Relaxed structures: Fm-3m Ac(111) on P6/mmm TiB2(0001)

4 cells of Ac(111) on 7 of TiB2(0001), with [1-10] along [5-4-10]; the film is strained by +0.1% and +0.1% in the plane and +0.0% along its normal. The learned potential PET-MAD placed the film on the substrate, for up to three pairs of terminations. DFT then relaxed up to 6 Å on each side of the interface, with the rest of the substrate held and the rest of the film rigid, and the same atoms of each slab alone.

The interface (Ac16B56Ti28), relaxed in r2SCAN+rVV10:
100
Lattice="-1.5132 7.8629 0 -6.0529 -5.2419 0 0 0 38.4" pbc="T T F"
Ti -4.542 -2.621 7.551
Ti -6.055 0 7.551
Ti -3.029 0 7.551
Ti -0.003 0 7.551
Ti -4.542 2.621 7.551
Ti -1.516 2.621 7.551
Ti -3.029 5.242 7.551
B -6.055 -3.496 9.123
B -6.055 -1.748 9.123
B -3.029 -1.748 9.123
B -4.542 -0.875 9.123
B -1.516 -0.875 9.123
B -4.542 0.873 9.123
B -1.515 0.873 9.123
B -6.055 1.746 9.123
B -3.029 1.746 9.123
B -6.055 3.494 9.123
B -3.029 3.494 9.123
B -4.542 4.367 9.123
B -1.516 4.367 9.123
B -1.515 6.115 9.123
Ti -4.54 -2.621 10.751
Ti -6.054 0 10.751
Ti -3.027 0 10.751
Ti -0.001 0 10.751
Ti -4.54 2.621 10.751
Ti -1.514 2.621 10.751
Ti -3.027 5.242 10.751
B -6.053 -3.495 12.345
B -6.053 -1.747 12.345
B -3.026 -1.747 12.345
B -4.54 -0.874 12.345
B -1.513 -0.874 12.345
B -4.54 0.874 12.345
B -1.513 0.874 12.345
B -6.053 1.747 12.345
B -3.026 1.747 12.345
B -6.053 3.495 12.345
B -3.026 3.495 12.345
B -4.54 4.368 12.345
B -1.513 4.368 12.345
B -1.513 6.116 12.345
Ti -4.54 -2.621 13.954
Ti -6.053 0 13.954
Ti -3.026 0 13.954
Ti 0 0 13.954
Ti -4.54 2.621 13.954
Ti -1.513 2.621 13.954
Ti -3.026 5.242 13.954
B -4.54 0.875 15.547
B -6.052 -3.496 15.568
B -6.052 -1.749 15.563
B -3.027 -1.747 15.559
B -4.539 -0.878 15.562
B -1.512 -0.872 15.553
B -1.51 0.878 15.564
B -6.055 1.747 15.56
B -3.024 1.746 15.559
B -6.056 3.497 15.563
B -3.026 3.495 15.557
B -4.542 4.366 15.555
B -1.512 4.364 15.554
B -1.514 6.118 15.562
Ti -6.049 -5.236 17.194
Ti -4.545 -2.625 17.194
Ti -6.051 -0.004 17.159
Ti -3.022 0.004 17.16
Ti -4.548 2.62 17.157
Ti -1.51 2.618 17.192
Ti -3.023 5.242 17.152
B -4.542 0.875 18.612
B -3.017 -1.739 18.723
B -1.516 -0.884 18.678
B -3.039 3.498 18.719
B -4.527 4.36 18.687
B -1.515 4.375 18.666
B -1.509 6.099 18.741
B -6.038 -1.731 18.791
B -4.524 -0.868 18.761
B -1.534 0.883 18.781
B -6.056 1.729 18.762
B -3.038 1.755 18.757
B -6.048 3.473 18.791
B -6.053 -3.494 18.869
Ac -3.972 -2.833 21.145
Ac -0.513 -0.36 21.163
Ac -4.552 0.876 21.223
Ac -1.638 3.282 21.162
Ac -6.08 -3.688 24.502
Ac -3.001 -0.995 24.498
Ac -6.872 0.187 24.533
Ac -3.866 2.87 24.548
Ac -5.346 -1.489 27.83
Ac -2.319 1.132 27.83
Ac -6.102 2.442 27.83
Ac -3.076 5.063 27.83
Ac -3.845 -3.22 30.92
Ac -0.819 -0.599 30.92
Ac -4.602 0.711 30.92
Ac -1.576 3.332 30.92

The strained slab of Fm-3m Ac(111) alone (Ac16), relaxed in r2SCAN+rVV10:
16
Lattice="-1.5132 7.8629 0 -6.0529 -5.2419 0 0 0 22.4" pbc="T T F"
Ac -3.723 -2.958 6.291
Ac -0.667 -0.33 6.305
Ac -4.459 0.943 6.266
Ac -1.439 3.572 6.275
Ac -6.033 -3.544 9.39
Ac -3.012 -0.932 9.373
Ac -6.79 0.366 9.364
Ac -3.77 2.982 9.369
Ac -5.247 -1.356 12.755
Ac -2.221 1.265 12.755
Ac -6.004 2.575 12.755
Ac -2.978 5.196 12.755
Ac -3.748 -3.088 15.845
Ac -0.721 -0.467 15.845
Ac -4.504 0.844 15.845
Ac -1.478 3.465 15.845

The interface (Ac16B56Ti28), relaxed in r2SCAN+rVV10:
100
Lattice="-1.5132 7.8629 0 -6.0529 -5.2419 0 0 0 38.4" pbc="T T F"
B -6.054 -3.497 7.548
B -6.056 -1.75 7.549
B -3.029 -1.75 7.549
B -4.541 -0.876 7.548
B -1.514 -0.876 7.548
B -4.543 0.871 7.549
B -1.516 0.871 7.549
B -6.054 1.745 7.548
B -3.028 1.745 7.548
B -6.056 3.492 7.549
B -3.029 3.492 7.549
B -4.541 4.366 7.548
B -1.514 4.366 7.548
B -1.516 6.113 7.549
Ti -4.541 -2.623 9.044
Ti -6.054 -0.002 9.044
Ti -3.028 -0.002 9.044
Ti -0.001 -0.002 9.044
Ti -4.541 2.619 9.044
Ti -1.515 2.619 9.044
Ti -3.028 5.24 9.044
B -6.053 -3.496 10.682
B -6.053 -1.748 10.682
B -3.027 -1.748 10.682
B -4.54 -0.875 10.682
B -1.513 -0.875 10.682
B -4.54 0.873 10.682
B -1.514 0.873 10.682
B -6.053 1.746 10.682
B -3.027 1.746 10.682
B -6.053 3.494 10.682
B -3.027 3.494 10.682
B -4.54 4.367 10.682
B -1.513 4.367 10.682
B -1.514 6.115 10.682
Ti -4.54 -2.621 12.283
Ti -6.053 0 12.283
Ti -3.026 0 12.283
Ti 0 0 12.283
Ti -4.54 2.621 12.283
Ti -1.513 2.621 12.283
Ti -3.026 5.242 12.283
B -6.053 -3.495 13.893
B -6.053 -1.747 13.893
B -3.026 -1.747 13.893
B -4.54 -0.874 13.893
B -1.513 -0.874 13.893
B -4.54 0.874 13.893
B -1.513 0.874 13.893
B -6.053 1.747 13.893
B -3.026 1.747 13.893
B -6.053 3.495 13.893
B -3.026 3.495 13.893
B -4.54 4.368 13.893
B -1.513 4.368 13.893
B -1.513 6.116 13.893
Ti -4.54 -2.622 15.501
Ti -6.055 0 15.5
Ti -3.026 -0.001 15.501
Ti 0.001 0 15.501
Ti -4.541 2.622 15.499
Ti -1.512 2.622 15.501
Ti -3.025 5.243 15.5
B -6.051 -3.494 17.124
B -6.052 -1.749 17.122
B -3.024 -1.748 17.12
B -4.54 -0.877 17.117
B -1.51 -0.876 17.121
B -4.541 0.875 17.113
B -1.508 0.878 17.119
B -6.057 1.745 17.12
B -3.027 1.749 17.113
B -6.053 3.497 17.122
B -3.028 3.498 17.119
B -4.54 4.367 17.123
B -1.515 4.369 17.121
B -1.513 6.117 17.12
Ti -3.016 0.014 18.619
Ti -6.048 -5.238 18.674
Ti -4.519 -2.62 18.678
Ti -6.049 -0.015 18.651
Ti -4.557 2.604 18.654
Ti -1.534 2.634 18.657
Ti -3.027 5.244 18.681
Ac -6.244 -3.015 21.631
Ac -6.893 0.944 21.61
Ac -3.928 3.633 21.631
Ac -3.161 -0.336 21.674
Ac -3.938 -2.396 24.763
Ac -0.88 0.201 24.768
Ac -4.665 1.585 24.783
Ac -1.624 4.169 24.773
Ac -6.215 -2.96 28.038
Ac -3.188 -0.339 28.038
Ac -6.971 0.971 28.038
Ac -3.945 3.592 28.038
Ac -5.471 -0.76 31.129
Ac -2.445 1.861 31.129
Ac -6.228 3.171 31.129
Ac -3.202 5.792 31.129
